Relaxed structures from a DFT study of these cases:
- an O vacancy with added N near the interface of amorphous HfO2 on amorphous InGa3Zn2O8
- an O vacancy near the interface of amorphous HfO2 on amorphous InGa3Zn2O8

They can include metastable forms and reference structures, such as a clean host or a free molecule. Learned potentials proposed many of the starting structures, and made any amorphous part.

A periodic cell (Ga30Hf40In10NO159Zn20, charge +1), relaxed in r2SCAN:
260
Lattice="11 0 0 0 11 0 0 0 25.96" pbc="T T T"
O 6.3 8.373 0.011
Ga 0.874 4.821 0.212
O 0.628 1.302 0.375
Ga 1.826 9.327 0.562
O 4.527 5.72 0.718
O 4.3 10.968 0.653
O 0.584 7.993 0.795
O 10.283 5.806 0.95
O 3.471 8.441 0.906
Zn 4.774 1.868 0.996
In 9.732 2.42 1.102
O 7.698 9.94 1.34
Zn 7.285 0.836 1.744
O 1.849 5.49 1.686
O 7.194 5.857 1.71
Zn 7.096 7.955 1.798
In 9.791 9.808 1.843
O 1.033 10.341 1.931
Ga 1.405 1.282 2.126
O 6.229 2.604 2.141
Zn 5.736 4.558 2.094
Ga 4.522 9.764 2.093
O 3.161 2.012 2.17
Ga 0.522 6.759 2.276
O 9.065 7.769 2.33
O 0.592 3.024 2.373
O 9.334 0.851 2.479
O 8.887 3.709 2.546
Ga 8.907 5.592 2.54
In 3.48 6.759 2.46
Zn 2.653 3.826 2.696
O 5.25 8.072 2.847
O 5.78 0.051 3.005
O 1.716 7.85 3.161
O 4.259 4.895 3.363
O 3.348 10.159 3.46
Zn 7.563 2.853 3.64
O 10.603 5.78 3.559
Zn 4.055 1 3.705
Ga 1.51 9.662 3.728
Ga 0.189 4.058 3.888
O 10.318 9.641 3.99
O 1.187 0.763 4.051
O 8.188 6.045 4.291
In 10.102 0.798 4.512
In 9.073 7.947 4.492
Ga 6.754 10.659 4.501
O 1.923 4.261 4.556
Ga 5.466 7.883 4.7
O 7.118 8.891 4.684
O 3.504 6.905 4.849
O 8.04 0.98 4.95
O 10.235 2.973 5.027
O 6.612 3.561 5.1
Ga 3.491 5.051 5.147
O 3.709 1.969 5.264
Ga 7.229 5.187 5.563
O 1.647 9.352 5.587
O 5.924 6.452 5.717
O 5.908 0.251 6.023
In 1.92 1.265 6.017
Ga 2.775 8.037 6.087
Zn 5.087 2.89 6.181
O 4.585 8.715 6.318
O 10.839 0.348 6.548
O 9.758 7.912 6.451
Zn 0.038 9.331 6.673
Ga 7.523 1.12 6.792
Ga 10.436 3.406 6.799
O 4.116 4.545 6.809
Ga 4.739 10.39 7.124
O 1.062 2.687 7.293
O 7.954 5.187 7.286
O 10.539 5.155 7.297
O 3.049 0.073 7.415
Zn 5.694 7.282 7.393
O 6.361 2.339 7.585
O 9.116 2.307 7.603
Ga 9.15 6.616 7.612
O 2.034 7.441 7.653
O 8.366 10.761 7.822
O 7.444 7.642 8.237
Ga 10.005 0.605 8.257
Zn 0.928 5.911 8.272
O 5.817 10.352 8.613
In 7.728 3.619 8.719
Ga 4.209 4.714 8.732
O 0.378 9.895 8.65
O 4.569 6.693 8.842
Ga 7.518 9.409 8.872
Ga 2.183 10.439 8.928
Zn 1.655 2.74 9.037
Zn 5.567 1.532 9.141
O 3.714 2.936 9.063
O 10.213 6.944 9.209
Ga 2.875 7.441 9.365
O 3.47 9.233 9.483
O 6.004 4.633 9.57
O 2.373 5.531 9.577
O 1.887 0.86 10.011
O 9.976 1.016 10.093
O 7.231 2.05 10.14
In 6.368 6.649 10.139
Ga 10.753 8.787 10.055
O 8.966 9.347 10.189
O 8.854 4.203 10.502
O 1.399 7.915 10.523
O 6.478 8.827 10.481
Ga 4.933 9.918 10.512
O 4.836 0.738 10.668
Ga 9.553 5.918 10.654
O 1.049 3.288 10.753
Ga 8.384 0.915 11.033
In 3.38 2.124 11.023
O 8.15 6.876 11.241
Zn 0.512 0.549 11.364
Ga 1.814 4.918 11.4
Zn 7.26 3.458 11.619
O 3.494 4.114 11.67
O 10.957 5.481 11.719
Ga 7.947 8.781 11.743
O 5.107 6.724 11.801
O 0.16 9.692 11.84
In 10.333 3.225 12.151
O 4.56 9.456 12.248
O 7.703 10.676 12.237
Ga 1.333 8.198 12.384
O 8.457 2.103 12.536
Ga 4.75 5.112 12.455
O 2.972 1.227 12.803
O 2.131 6.445 12.784
O 0.192 1.476 13.027
O 6.128 4.038 12.982
Zn 5.604 8.117 13.113
Zn 3.499 10.458 13.338
O 1.251 3.96 13.36
O 10.767 7.699 13.384
O 7.525 8.187 13.463
Hf 0.17 5.778 13.845
Zn 10.334 9.55 13.774
O 9.631 4.45 13.88
O 2.345 8.787 13.914
Hf 7.57 0.794 14.069
Hf 1.833 2.224 14.054
O 4.261 5.367 14.278
Hf 3.082 6.958 14.63
Zn 8.226 6.916 14.696
O 8.974 10.591 14.713
O 5.962 2.032 14.781
O 4.828 7.966 14.899
Hf 5.475 3.967 15.044
O 3.226 0.152 15.169
O 8.745 2.076 15.306
O 1.583 5.732 15.321
O 0.428 10.253 15.261
O 6.157 10.606 15.266
O 3.416 2.862 15.453
O 7.193 5.032 15.511
N 9.899 6.289 15.655
O 0.854 1.86 15.805
Hf 9.043 4.044 15.821
Hf 10.139 0.672 16.044
Hf 4.798 1.017 16.119
Hf 2.138 9.745 16.063
O 7.547 7.63 16.402
Hf 5.907 8.862 16.369
O 10.198 7.493 16.545
O 2.45 7.725 16.559
O 10.949 4.045 16.885
O 5.45 3.929 17.072
Hf 0.65 6.115 17.097
Hf 1.957 2.992 17.157
O 4.254 9.684 17.227
O 9.741 10.247 17.502
O 5.247 7.156 17.604
O 6.008 1.129 17.712
O 8.398 4.245 17.698
Hf 6.757 5.65 17.742
O 9.715 1.749 17.809
O 3.56 1.841 17.84
O 1.773 10.428 17.83
Hf 8.762 8.441 17.878
O 2.14 4.839 18.02
O 7.019 9.55 18.091
Hf 3.536 7.967 18.419
O 1.148 1.978 18.677
Hf 5.302 2.858 18.845
O 8.083 6.75 18.839
Hf 10.101 3.561 18.866
O 10.701 5.654 18.891
O 1.53 7.485 18.938
Hf 10.106 0.332 19.204
Hf 2.658 0.541 19.32
Hf 6.492 0.058 19.425
O 5.995 4.805 19.408
O 10.042 8.376 19.516
O 3.705 6.404 19.723
O 6.964 2.126 19.838
O 3.377 9.418 19.926
O 4.652 0.935 20.011
Hf 1.705 5.593 19.976
O 8.417 10.762 20.142
O 8.858 4.408 20.22
O 0.78 10.76 20.206
O 9.877 1.995 20.41
O 4.169 3.413 20.442
O 0.671 3.898 20.395
Hf 9.407 6.378 20.454
Hf 0.82 8.73 20.531
O 6.181 9.785 21.045
O 2.361 1.585 21.145
Hf 4.703 5.302 21.188
O 0.354 6.748 21.275
Hf 7.636 3.267 21.359
O 8.094 7.649 21.37
Hf 0.535 2.233 21.534
O 2.605 5.527 21.787
Hf 4.351 9.024 21.833
O 10.296 9.427 21.946
Hf 8.13 9.581 21.876
Hf 4.195 1.998 22.039
O 6.608 4.883 21.976
O 5.288 7.172 21.99
O 2.276 8.399 22.038
O 9.082 5.585 22.433
O 6.216 2.108 22.512
O 4.175 10.933 22.504
O 4.241 3.962 22.914
O 8.703 2.756 22.983
Hf 7.234 6.636 22.961
O 0.444 3.42 23.14
Hf 1.644 6.741 23.096
O 0.453 0.889 23.233
O 7.244 8.659 23.536
O 8.712 10.722 23.52
Hf 10.701 10.12 23.78
Hf 9.652 4.351 23.914
O 3.175 1.689 24.028
O 0.342 8.172 23.966
O 4.273 8.886 23.983
Hf 7.092 2.157 24.426
O 3.112 6.349 24.406
O 0.32 5.755 24.503
O 5.809 5.944 24.464
Hf 3.924 10.824 24.55
O 6.068 0.263 24.661
Hf 1.268 2.162 24.668
O 8.52 6.483 24.705
Hf 4.145 4.464 24.811
O 1.917 10.251 24.948
O 8.027 3.877 25.098
Hf 7.513 9.946 25.183
O 5.416 2.971 25.402
Hf 10.205 7.323 25.409
Hf 4.651 7.444 25.36
O 10.68 3.471 25.546
O 2.333 3.802 25.477
O 9.627 9.377 25.536
Zn 7.212 5.453 25.82
O 8.195 1.219 25.89

A periodic cell (Ga30Hf40In10NO159Zn20, charge +1), relaxed in r2SCAN:
260
Lattice="11 0 0 0 11 0 0 0 25.96" pbc="T T T"
Ga 0.899 4.825 0.207
O 0.653 1.31 0.366
Ga 1.841 9.336 0.554
O 4.541 5.725 0.726
O 4.303 10.979 0.655
O 0.604 7.998 0.79
O 10.297 5.816 0.947
O 3.489 8.45 0.906
Zn 4.782 1.879 0.999
In 9.742 2.439 1.089
O 7.711 9.945 1.327
Zn 7.297 0.843 1.725
O 1.858 5.492 1.693
O 7.202 5.866 1.712
Zn 7.104 7.965 1.798
In 9.798 9.815 1.837
O 1.043 10.345 1.93
Ga 1.41 1.287 2.121
O 6.237 2.619 2.141
Zn 5.731 4.571 2.088
Ga 4.52 9.772 2.096
O 3.167 2.016 2.178
Ga 0.525 6.762 2.272
O 9.07 7.775 2.339
O 0.596 3.028 2.369
O 9.346 0.861 2.467
Ga 8.91 5.604 2.544
In 3.482 6.766 2.462
O 8.905 3.718 2.56
Zn 2.655 3.828 2.707
O 5.248 8.077 2.858
O 5.781 0.058 2.982
O 1.719 7.858 3.155
O 4.255 4.906 3.378
O 3.354 10.164 3.475
Zn 7.56 2.864 3.638
O 10.604 5.789 3.563
Zn 4.056 1.006 3.716
Ga 1.513 9.668 3.73
Ga 0.174 4.059 3.878
O 10.303 9.652 3.993
O 1.178 0.764 4.054
O 8.183 6.054 4.302
In 10.085 0.803 4.502
In 9.065 7.957 4.5
Ga 6.751 10.666 4.478
O 1.907 4.252 4.565
Ga 5.455 7.898 4.714
O 7.107 8.902 4.696
O 8.016 1.005 4.928
O 3.471 6.905 4.873
O 10.245 2.966 5.031
O 6.613 3.565 5.114
Ga 3.466 5.057 5.158
O 3.686 2.001 5.258
Ga 7.212 5.202 5.566
O 1.615 9.338 5.587
O 5.894 6.454 5.723
O 5.859 0.278 5.968
In 1.889 1.318 6.005
Ga 2.749 8.04 6.108
Zn 5.061 2.922 6.176
O 4.56 8.723 6.327
O 10.81 0.358 6.549
O 9.72 7.93 6.474
Zn 0.01 9.344 6.671
Ga 7.445 1.165 6.759
Ga 10.407 3.425 6.8
O 4.07 4.552 6.839
Ga 4.71 10.421 7.092
O 1.026 2.698 7.324
O 7.909 5.207 7.302
O 10.498 5.179 7.265
O 3.008 0.078 7.383
Zn 5.619 7.258 7.411
O 9.06 2.344 7.581
O 6.292 2.351 7.597
Ga 9.089 6.638 7.628
O 1.995 7.469 7.686
O 8.291 10.793 7.762
Ga 9.916 0.643 8.2
Zn 0.894 5.918 8.231
O 7.374 7.673 8.224
O 5.743 10.432 8.6
In 7.664 3.636 8.723
O 0.357 9.867 8.659
Ga 4.188 4.711 8.762
Ga 7.412 9.458 8.814
O 4.505 6.701 8.886
Ga 2.16 10.414 8.884
Zn 1.706 2.725 9.044
Zn 5.442 1.569 9.184
O 3.719 2.93 9.156
O 10.167 6.911 9.225
Ga 2.802 7.446 9.421
O 3.407 9.227 9.539
O 5.971 4.665 9.578
O 2.316 5.528 9.569
O 1.901 0.837 9.982
O 9.901 1.042 10.034
Ga 10.678 8.709 9.989
O 7.134 2.103 10.139
O 8.911 9.385 10.088
In 6.323 6.674 10.159
O 8.803 4.201 10.518
O 6.38 8.864 10.454
O 1.296 7.876 10.609
Ga 4.823 9.926 10.625
Ga 9.526 5.899 10.725
O 4.77 0.742 10.754
O 1.087 3.237 10.79
Ga 8.302 0.985 10.993
Zn 0.455 0.473 11.152
In 3.287 2.096 11.188
O 8.136 6.931 11.198
Ga 1.793 4.944 11.356
Ga 7.902 8.875 11.629
Zn 7.221 3.485 11.681
O 3.437 4.117 11.716
O 10.95 5.394 11.757
O 5.143 6.648 11.878
O 0.005 9.603 11.87
In 10.297 3.187 12.089
O 7.651 10.743 12.179
O 4.439 9.367 12.331
O 8.416 2.103 12.53
Ga 4.753 5.035 12.528
Ga 1.068 8.065 12.514
O 2.03 6.375 12.835
O 2.876 1.074 12.935
O 0.053 1.322 12.863
O 6.021 3.847 13.074
Zn 5.632 8.079 13.142
O 7.509 8.385 13.333
O 1.11 3.674 13.513
Zn 3.426 10.304 13.546
Zn 10.371 10.493 13.451
O 10.589 7.421 13.594
O 9.472 4.399 13.732
Hf 0.201 5.483 13.997
O 2.084 8.711 14.029
Hf 7.455 0.789 14.068
Hf 1.638 1.912 14.219
O 4.19 5.296 14.308
Zn 8.947 7.863 14.418
Hf 3.138 6.978 14.636
O 8.947 10.661 14.746
O 5.799 1.863 14.884
O 4.91 7.938 14.941
O 0.517 10.876 15.034
Hf 5.195 3.782 15.166
O 6.229 10.461 15.24
O 8.558 2.12 15.305
O 3.231 2.771 15.445
O 1.69 5.766 15.387
O 3.17 10.803 15.418
Hf 8.672 4.169 15.595
O 6.866 4.993 15.634
O 0.686 2.113 16.041
N 10.133 5.694 16.009
Hf 10 0.905 16.121
O 8.051 7.858 16.09
Hf 1.591 9.533 16.111
Hf 4.829 0.606 16.264
Hf 6.205 8.716 16.362
O 10.685 4.338 16.517
O 2.694 7.738 16.573
O 0.002 8.213 16.653
Hf 0.801 6.378 17.105
Hf 2.117 2.916 17.234
O 5.193 3.908 17.18
O 4.829 9.786 17.53
O 9.999 10.43 17.516
O 8.324 4.206 17.641
O 5.461 7.197 17.59
O 6.145 1.165 17.706
Hf 6.759 5.558 17.822
Hf 9.121 8.463 17.753
O 3.617 1.693 17.863
O 9.654 1.901 17.876
O 2.152 10.095 17.89
O 2.094 4.762 18.004
O 7.414 9.557 17.987
Hf 3.68 8.102 18.403
O 1.177 1.787 18.674
O 8.2 6.797 18.655
Hf 10.02 3.725 18.785
O 10.762 5.721 18.811
Hf 5.35 2.761 18.879
O 1.667 7.509 18.961
Hf 10.186 0.483 19.255
Hf 6.585 10.961 19.326
Hf 2.737 0.447 19.369
O 6.088 4.709 19.474
O 10.146 8.355 19.529
O 3.826 6.413 19.637
O 7.026 2.056 19.878
Hf 1.793 5.608 19.932
O 4.722 0.902 20.011
O 3.43 9.407 20.033
O 8.498 10.781 20.138
O 8.841 4.495 20.156
O 0.83 10.724 20.176
O 0.719 3.929 20.309
O 4.181 3.392 20.433
Hf 9.458 6.455 20.4
O 9.885 2.115 20.464
Hf 0.926 8.728 20.541
O 6.239 9.744 20.983
O 2.403 1.566 21.164
Hf 4.759 5.287 21.168
O 0.417 6.738 21.247
Hf 7.705 3.239 21.347
O 8.114 7.65 21.323
Hf 0.604 2.335 21.515
O 2.679 5.551 21.743
Hf 8.191 9.588 21.845
Hf 4.433 9.016 21.866
O 10.346 9.425 21.942
Hf 4.244 1.989 22.037
O 6.656 4.863 21.989
O 5.34 7.149 21.987
O 2.331 8.393 22.084
O 9.143 5.596 22.39
O 6.268 2.129 22.518
O 4.259 10.933 22.519
O 4.27 3.956 22.904
Hf 7.276 6.624 22.931
O 8.74 2.779 23.007
O 0.503 3.48 23.129
Hf 1.674 6.728 23.081
O 0.465 0.925 23.217
O 7.285 8.658 23.506
O 8.745 10.722 23.503
Hf 10.741 10.137 23.766
Hf 9.668 4.391 23.917
O 3.203 1.688 24.025
O 0.376 8.173 23.956
O 4.315 8.891 24.005
Hf 7.125 2.176 24.432
O 3.149 6.346 24.39
O 0.356 5.767 24.512
O 5.843 5.944 24.464
Hf 3.952 10.831 24.557
O 6.1 0.271 24.675
Hf 1.292 2.169 24.657
O 8.569 6.451 24.674
Hf 4.173 4.463 24.796
O 1.935 10.258 24.938
O 8.06 3.885 25.125
Hf 7.541 9.943 25.16
O 5.44 2.977 25.406
Hf 10.236 7.336 25.396
Hf 4.68 7.435 25.366
O 10.708 3.477 25.531
O 2.362 3.808 25.475
O 9.653 9.384 25.525
Zn 7.239 5.468 25.819
O 8.229 1.228 25.888
O 6.343 8.358 25.954

A periodic cell (Ga30Hf40In10NO159Zn20, charge +1), relaxed in r2SCAN:
260
Lattice="11 0 0 0 11 0 0 0 25.96" pbc="T T T"
O 6.356 8.342 -0.001
Ga 0.888 4.814 0.23
O 0.656 1.31 0.371
Ga 1.848 9.32 0.562
O 4.56 5.704 0.73
O 4.314 10.974 0.665
O 0.597 7.996 0.808
O 3.499 8.436 0.912
Zn 4.798 1.872 1.007
O 10.293 5.798 0.973
In 9.75 2.43 1.093
O 7.699 9.958 1.327
Zn 7.298 0.849 1.716
O 1.867 5.495 1.698
O 7.212 5.851 1.71
Zn 7.113 7.957 1.799
In 9.799 9.823 1.829
O 1.056 10.345 1.928
Ga 1.425 1.287 2.12
O 6.252 2.608 2.149
Zn 5.755 4.561 2.116
Ga 4.53 9.766 2.102
O 3.181 2.018 2.179
Ga 0.539 6.764 2.287
O 9.078 7.786 2.311
O 0.615 3.038 2.364
O 9.353 0.859 2.47
Ga 8.922 5.59 2.535
In 3.495 6.765 2.466
O 8.915 3.707 2.563
Zn 2.674 3.829 2.716
O 5.263 8.075 2.858
O 5.784 0.056 2.991
O 1.733 7.856 3.166
O 4.271 4.913 3.385
O 3.36 10.157 3.478
Zn 7.585 2.84 3.649
O 10.61 5.796 3.574
Zn 4.071 0.999 3.713
Ga 1.516 9.665 3.727
Ga 0.196 4.067 3.877
O 1.185 0.763 4.044
O 10.32 9.652 3.982
O 8.183 6.071 4.271
In 10.097 0.807 4.502
In 9.086 7.958 4.479
Ga 6.768 10.664 4.475
O 1.926 4.278 4.564
Ga 5.471 7.904 4.715
O 7.129 8.9 4.688
O 8.027 1.011 4.923
O 3.493 6.924 4.877
O 10.266 2.975 5.025
O 6.609 3.582 5.087
Ga 3.484 5.076 5.166
O 3.693 1.986 5.256
Ga 7.221 5.213 5.534
O 1.632 9.355 5.591
O 5.905 6.459 5.722
O 5.886 0.264 5.975
In 1.909 1.26 5.997
Ga 2.783 8.068 6.111
Zn 5.069 2.919 6.156
O 4.596 8.729 6.341
O 9.747 7.927 6.45
O 10.821 0.347 6.543
Zn 0.026 9.341 6.686
Ga 7.453 1.153 6.763
Ga 10.455 3.433 6.793
O 4.085 4.547 6.84
Ga 4.759 10.418 7.124
O 1.063 2.67 7.295
O 7.932 5.24 7.259
O 10.532 5.18 7.291
O 3.044 0.049 7.385
Zn 5.684 7.272 7.413
O 9.08 2.356 7.536
O 6.3 2.357 7.57
Ga 9.109 6.659 7.616
O 2.049 7.489 7.697
O 8.313 10.793 7.769
Ga 9.923 0.681 8.179
Zn 0.94 5.942 8.22
O 7.407 7.699 8.256
In 7.676 3.65 8.645
O 5.775 10.469 8.642
O 0.4 9.854 8.662
Ga 4.232 4.711 8.757
O 4.556 6.707 8.875
Ga 7.438 9.482 8.867
Ga 2.208 10.368 8.884
Zn 1.86 2.657 8.964
Zn 5.445 1.603 9.215
O 3.806 2.927 9.189
O 10.189 6.962 9.203
Ga 2.867 7.446 9.431
O 2.386 5.512 9.544
O 6.014 4.683 9.592
O 3.472 9.23 9.596
O 1.978 0.813 9.954
O 9.93 1.085 10.001
Ga 10.713 8.722 10.007
O 7.175 2.1 10.07
O 8.93 9.384 10.137
In 6.309 6.7 10.204
O 8.856 4.247 10.361
O 6.394 8.882 10.512
O 1.356 7.849 10.578
O 1.179 3.196 10.685
Ga 9.528 5.944 10.659
Ga 4.851 9.968 10.708
O 4.815 0.789 10.835
Ga 8.337 1.033 11.012
Zn 0.514 0.402 11.075
O 8.129 6.914 11.236
In 3.26 2.04 11.293
Ga 1.836 4.899 11.292
Zn 7.226 3.558 11.523
O 10.954 5.317 11.626
Ga 7.927 8.859 11.686
In 10.338 3.117 11.792
O 3.445 4.069 11.772
O 0.076 9.614 11.808
O 5.033 6.753 11.875
O 7.661 10.771 12.168
O 8.458 2.283 12.426
Ga 4.667 5.134 12.533
Ga 1.142 8.087 12.469
O 4.508 9.521 12.454
O 10.852 1.188 12.69
O 2.117 6.346 12.796
O 6.152 4.136 12.927
O 2.618 1 12.976
Zn 5.602 8.132 13.206
O 0.935 3.647 13.334
O 10.592 7.457 13.295
O 7.511 8.355 13.403
Zn 10.245 10.382 13.398
Zn 3.361 10.326 13.676
Hf 0.236 5.574 13.774
O 9.334 4.606 13.905
Hf 7.175 0.674 14.06
O 2.075 8.674 14.071
Hf 1.215 1.848 14.151
O 5.44 1.878 14.444
O 4.234 5.254 14.396
Zn 8.653 7.281 14.446
Hf 3.137 6.97 14.707
O 8.791 10.572 14.665
Hf 5.6 3.867 14.946
N 9.559 5.662 15.03
O 4.882 7.96 15.003
O 0.444 10.921 15.095
O 1.536 5.801 15.344
O 6.022 10.585 15.322
O 8.044 1.988 15.351
O 10.614 2.342 15.387
O 2.559 2.303 15.605
O 3.211 10.593 15.618
O 7.09 4.769 15.795
Hf 9.12 3.786 15.861
Hf 9.668 0.746 16.062
Hf 4.524 1.082 16.139
Hf 1.504 9.539 16.206
O 7.831 7.669 16.3
Hf 6.126 8.845 16.494
O 2.654 7.681 16.645
O 4.834 3.246 16.688
O 10.899 7.932 16.66
O 0.149 4.142 17.016
Hf 0.921 6.258 17.23
Hf 1.939 3.055 17.34
O 10.232 10.34 17.471
O 5.902 1.083 17.623
Hf 7.043 5.781 17.645
O 5.424 7.149 17.558
O 8.67 4.435 17.678
O 9.387 1.842 17.822
Hf 9.173 8.469 17.759
O 7.561 9.754 17.81
O 3.402 1.727 18.026
O 2.089 10.055 17.971
O 2.364 4.895 18.111
O 4.981 9.617 18.062
O 0.859 1.858 18.546
Hf 3.719 8.015 18.487
Hf 5.285 2.77 18.738
O 8.3 6.891 18.769
Hf 10.16 3.635 18.877
O 6.087 4.625 18.89
O 10.835 5.733 18.939
O 1.689 7.466 19.011
Hf 10.112 0.459 19.19
Hf 6.458 10.906 19.25
Hf 2.726 0.393 19.432
O 10.201 8.421 19.537
O 6.953 2.037 19.764
O 3.874 6.459 19.814
Hf 1.812 5.611 20.046
O 4.678 0.884 20.054
O 3.26 9.401 20.139
O 8.437 10.756 20.103
O 8.9 4.486 20.221
O 0.77 10.823 20.225
O 0.795 3.87 20.336
O 4.33 3.448 20.444
O 9.848 2.085 20.463
Hf 9.509 6.449 20.467
Hf 0.964 8.781 20.564
O 6.196 9.715 20.97
O 2.404 1.634 21.121
Hf 7.7 3.175 21.25
Hf 4.72 5.297 21.311
O 0.451 6.777 21.309
O 8.126 7.664 21.334
Hf 0.564 2.237 21.544
O 6.686 4.882 21.811
Hf 8.166 9.603 21.82
O 2.663 5.53 21.86
Hf 4.409 9.016 21.906
Hf 4.27 1.984 22.006
O 10.343 9.433 21.958
O 5.341 7.156 22.08
O 2.314 8.415 22.186
O 9.166 5.655 22.448
O 6.279 2.113 22.488
O 4.242 10.938 22.529
O 4.298 3.947 22.942
Hf 7.286 6.641 22.937
O 8.734 2.783 22.953
O 0.489 3.442 23.124
O 0.481 0.899 23.229
Hf 1.653 6.759 23.156
O 7.278 8.66 23.504
O 8.726 10.731 23.5
Hf 10.713 10.125 23.78
Hf 9.674 4.362 23.895
O 3.199 1.696 24.027
O 0.334 8.172 24.002
O 4.326 8.905 24.034
Hf 7.138 2.165 24.404
O 3.143 6.345 24.442
O 0.336 5.762 24.544
O 5.842 5.914 24.453
Hf 3.946 10.845 24.573
O 6.1 0.276 24.673
Hf 1.298 2.169 24.667
O 8.529 6.489 24.712
Hf 4.176 4.449 24.845
O 1.945 10.252 24.954
O 8.051 3.887 25.076
Hf 7.53 9.937 25.159
O 5.453 2.961 25.41
Hf 10.201 7.325 25.438
Hf 4.693 7.427 25.366
O 10.699 3.472 25.531
O 2.355 3.8 25.497
O 9.634 9.39 25.541
Zn 7.23 5.45 25.82
O 8.238 1.243 25.879
